Relaxed structures from a DFT study of one H2 molecule in hydrogenated amorphous silicon, with 10% H (modelled as H12Si108)

They can include metastable forms, forms that only their symmetry keeps from distorting, and reference structures, such as a clean host or a free molecule. Many lattices were held, and may come from another functional. Learned potentials proposed many of the starting structures, and made any amorphous part.

A cell of the film with one added H2 (14 H and 108 Si atoms), relaxed in r2SCAN+rVV10:
122
Lattice="13.2892 -0.4095 0.0703 -0.408 13.0607 -0.1195 0.0644 -0.1199 13.4596" pbc="T T T"
Si 1.002 12.872 -0.021
Si 10.595 8.299 0.424
Si 4.32 8.364 0.393
Si 9.883 10.554 0.362
Si 4.537 11.735 0.44
Si 6.641 12.693 0.387
Si 1.485 3.187 0.795
Si 8.894 6.668 0.801
Si 7.58 10.568 0.769
Si 3.585 0.477 0.891
Si 9.893 2.329 0.919
Si 4.285 6.094 0.975
Si 7.547 1.919 1.148
Si 10.233 4.653 1.446
Si 12.626 4.781 1.453
Si 0.436 1.251 1.659
Si 1.474 9.917 1.938
Si 3.859 10.068 1.963
Si 11.442 1.039 2.162
Si 10.736 11.735 2.209
Si 11.558 8.357 2.53
Si 2.135 4.012 2.896
Si 7.92 7.384 2.858
Si 12.612 10.401 2.857
Si 6.384 3.127 3.015
Si 3.211 6.075 3.015
Si 12.851 6.486 3.029
Si 7.416 9.825 2.989
H 6.06 12.815 3.04
Si 1.668 7.846 3.124
Si 3.71 0.524 3.238
H 6.781 12.713 3.23
Si 4.07 2.787 3.659
Si 1.473 0.597 3.776
Si 10.152 4.245 3.79
Si 6.805 5.44 3.858
Si 5.236 10.057 3.864
Si 9.164 11.269 3.939
Si 11.533 2.373 4.111
Si 9.867 7.877 4.077
Si 0.41 3.541 4.524
Si 11.209 6.082 4.718
Si 0.012 11.866 4.7
Si 4.202 12.015 4.686
Si 4.771 6.189 4.807
Si 7.32 2.169 5.026
H 2.922 11.35 5.11
Si 8.31 4.283 5.242
Si 8.848 0.212 5.286
Si 2.272 8.458 5.316
Si 4.715 8.435 5.485
Si 9.893 9.667 5.53
Si 1.347 1.817 5.825
Si 13.123 4.985 5.858
Si 10.897 1.141 5.992
Si 3.588 2.924 6.011
Si 0.858 10.157 6.001
Si 12.761 -0.219 6.574
Si 3.532 5.222 6.593
Si 1.634 6.595 6.563
Si 5.689 2.08 6.793
Si 7.987 10.064 6.833
Si 5.435 -0.203 6.854
Si 11.925 9.382 6.872
Si 11.254 5.587 7.043
Si 7.291 12.319 6.982
Si 8.959 5.162 7.33
Si 6.257 8.566 7.407
Si 1.741 10.94 7.982
Si 10.484 1.803 8.19
Si 11.92 7.465 8.209
Si 11.75 11.254 8.243
H 0.923 12.149 8.313
Si 7.433 6.68 8.42
Si 3.881 11.733 8.437
Si 9.467 10.869 8.472
Si 0.831 7.299 8.622
Si 9.174 -0.009 8.862
Si 6.736 2.713 8.851
Si 8.952 3.432 8.908
H 11.753 1.839 8.984
Si 3.856 5.359 8.951
Si 5.26 9.931 9.055
H 3.003 4.191 9.331
Si 6.091 4.924 9.345
H 0.777 6.177 9.611
Si 1.58 9.244 9.601
H 3.313 2.42 10.022
H 11.173 5.319 10.034
Si 10.947 6.792 10.229
Si 8.724 7.448 10.332
Si 8.91 9.792 10.425
Si 3.704 9.034 10.476
Si 2.937 12.511 10.539
Si 12.3 11.228 10.578
H 0.853 1.476 10.809
Si 6.689 10.437 10.847
Si 6.242 1.653 10.913
Si 3.802 6.784 10.897
Si 3.947 1.636 11.117
Si 1.122 0.068 11.237
Si 9.427 0.057 11.197
Si 9.083 3.725 11.303
Si 0.068 9.717 11.331
Si 5.785 5.694 11.509
Si 6.806 12.698 11.537
Si 10.25 11.231 11.68
H 11.859 2.048 11.828
H 9.682 5.004 11.779
H 0.358 5.253 11.825
Si 10.387 1.97 12.093
Si 3.45 10.758 12.052
Si 12.109 7.504 12.154
Si 7.56 6.998 12.361
Si 7.188 3.025 12.612
Si 6.392 9.034 12.761
Si 0.274 6.247 12.948
H 0.854 3.583 13.044
Si 2.647 6.769 12.958
Si 1.374 10.443 13.147
Si 5.245 4.198 13.214
Si 3.652 2.449 13.281

A cell of the film with one added H2 (14 H and 108 Si atoms), relaxed in r2SCAN+rVV10:
122
Lattice="13.2892 -0.4095 0.0703 -0.408 13.0607 -0.1195 0.0644 -0.1199 13.4596" pbc="T T T"
Si 1.016 12.902 -0.024
Si 10.585 8.262 0.42
Si 4.281 8.365 0.387
Si 9.895 10.529 0.355
Si 4.553 11.748 0.446
Si 6.659 12.687 0.466
H 0.468 8.489 0.637
Si 1.495 3.193 0.809
Si 8.879 6.647 0.803
Si 7.594 10.549 0.774
Si 3.603 0.496 0.883
Si 9.902 2.313 0.925
H -0.126 8.067 0.862
Si 4.263 6.095 0.965
Si 7.557 1.922 1.178
Si 10.231 4.638 1.444
Si 12.62 4.781 1.433
Si 0.45 1.256 1.672
Si 1.538 9.993 2.002
Si 3.904 10.088 1.976
Si 11.454 1.029 2.164
Si 10.746 11.723 2.198
Si 11.533 8.345 2.546
Si 2.133 4.031 2.907
Si 7.921 7.363 2.863
Si 12.612 10.389 2.865
Si 6.377 3.138 3.018
Si 3.208 6.097 3.018
Si 12.861 6.479 3.034
Si 7.446 9.802 2.985
Si 3.733 0.542 3.226
Si 1.68 7.882 3.152
Si 4.067 2.802 3.66
Si 1.497 0.591 3.78
Si 10.152 4.228 3.785
Si 6.807 5.434 3.87
Si 5.287 10.072 3.864
Si 9.17 11.255 3.923
Si 11.532 2.358 4.118
Si 9.855 7.862 4.097
Si 0.409 3.537 4.529
Si 11.209 6.067 4.708
Si 0.021 11.868 4.701
Si 4.275 12.049 4.657
Si 4.776 6.206 4.804
Si 7.305 2.148 5.015
H 2.999 11.349 5.051
Si 8.312 4.261 5.242
Si 8.817 0.187 5.255
Si 2.288 8.467 5.342
Si 4.731 8.454 5.487
Si 9.896 9.668 5.528
Si 1.353 1.814 5.827
Si 13.135 4.989 5.859
Si 10.873 1.117 5.983
Si 3.594 2.927 6.016
Si 0.872 10.17 6.011
Si 12.756 -0.224 6.576
Si 3.539 5.23 6.587
Si 1.64 6.602 6.581
Si 5.694 2.079 6.802
Si 7.991 10.059 6.835
Si 5.442 -0.202 6.858
Si 11.932 9.387 6.865
Si 11.26 5.583 7.035
Si 7.294 12.313 6.983
Si 8.962 5.152 7.328
Si 6.26 8.567 7.414
Si 1.74 10.95 8
Si 10.48 1.794 8.181
Si 11.921 7.468 8.191
Si 11.755 11.247 8.253
H 0.927 12.162 8.327
Si 7.426 6.67 8.415
Si 3.885 11.737 8.44
Si 9.469 10.866 8.475
Si 0.826 7.306 8.636
Si 9.17 -0.014 8.869
Si 6.749 2.698 8.863
Si 8.962 3.428 8.914
Si 3.863 5.355 8.942
H 11.759 1.821 8.959
Si 5.27 9.941 9.064
H 2.985 4.203 9.313
Si 6.092 4.907 9.345
H 0.76 6.188 9.627
Si 1.581 9.25 9.62
H 3.344 2.435 10.019
H 11.143 5.328 9.993
Si 10.92 6.801 10.195
Si 8.702 7.449 10.326
Si 8.902 9.791 10.427
Si 3.711 9.036 10.478
Si 2.951 12.524 10.539
Si 12.316 11.204 10.592
H 0.85 1.465 10.784
Si 6.258 1.649 10.939
Si 3.817 6.781 10.884
Si 6.688 10.447 10.871
Si 3.96 1.648 11.123
Si 9.433 0.047 11.206
Si 1.13 0.066 11.232
Si 9.101 3.719 11.312
Si 0.083 9.698 11.374
Si 5.791 5.687 11.505
Si 6.822 12.701 11.598
Si 10.259 11.219 11.679
H 11.873 2.033 11.841
H 9.709 4.995 11.783
H 0.296 5.107 11.757
Si 3.476 10.771 12.049
Si 10.399 1.957 12.098
Si 12.088 7.458 12.116
Si 7.553 6.995 12.364
Si 7.206 3.026 12.629
Si 0.243 6.144 12.843
Si 6.377 9.03 12.77
Si 2.626 6.716 12.918
H 0.861 3.564 13.05
Si 5.265 4.205 13.224
Si 1.416 10.479 13.175
Si 3.664 2.469 13.285
